Monoclinic Ba2Ga2Al2Se7S from first principles

Ba2Ga2Al2Se7S was modelled from BaGaAlS4 (P4/nbm; itself a constructed crystal) by replacing 87.5% of the S by Se in an ordered pattern.

How was it computed?
Our DFT code relaxed the cell in r2SCAN, with our DFT code's soft PAW datasets, plane waves to 500 eV, Gaussian smearing of 0.02 eV. That geometry also served for the hybrid HSE06 (VASP). A copy was also relaxed with PBEsol (our DFT code).

Computing times, on virtual CPUs of a shared AMD EPYC server
Method | k-points | One run
r2SCAN (our DFT code) | 3×3×4 | 2.2 min on 1 CPU
PBEsol (our DFT code) | 3×3×4 | 72 s on 1 CPU
HSE06 (VASP) | 2×2×2 | not given
DD-r2SCANH (our DFT code) | 2×2×2 | 58 s on 2 CPUs
One run is the wall time to compute the 14-atom cell from scratch, at fixed geometry with those k-points, plus any analysis of its bands, orbitals and charges, which differs between methods. One run of DD-r2SCANH (our DFT code) leaves out the run for its permittivity.

The formation energy's elemental references include the S8 molecule.

Where are the atoms?
data_Ba2Ga2Al2Se7S
_symmetry_space_group_name_H-M 'Cm'
_symmetry_Int_Tables_number 8
_cell_length_a 11.44
_cell_length_b 11.416
_cell_length_c 6.195
_cell_angle_alpha 90
_cell_angle_beta 90.48
_cell_angle_gamma 90
loop_
_atom_site_label
_atom_site_fract_x
_atom_site_fract_y
_atom_site_fract_z
Al1 0.5013 0 0.0002
Al2 0 0 0.9996
Se1 0.8388 0 0.2458
S1 0.6508 0 0.7622
Se2 0.0028 0.3392 0.2501
Se3 0.4992 0.3387 0.751
Se4 0.1621 0 0.2469
Se5 0.3392 0 0.7518
Ga1 0.5033 0 0.5059
Ga2 0.0014 0 0.4978
Ba1 0.2496 0.2524 0.9938

What does the calculation predict?
Property | Method and value
Band gap (eV) | r2SCAN gives 2.44, HSE06 gives 2.97, PBEsol gives 1.83
Formation energy (eV/atom) | r2SCAN gives −1.424, PBEsol gives −1.206
Volume per atom (Å³) | r2SCAN gives 28.89, PBEsol gives 27.63
Mean static permittivity | r2SCAN gives 8.7, PBEsol gives 9.6

In r2SCAN the gap is indirect; the valence edge is mainly Se p; the conduction edge is mainly Ga s and Se p.

What is known of its stability?
At 0 K, r2SCAN finds no imaginary vibration at the zone centre.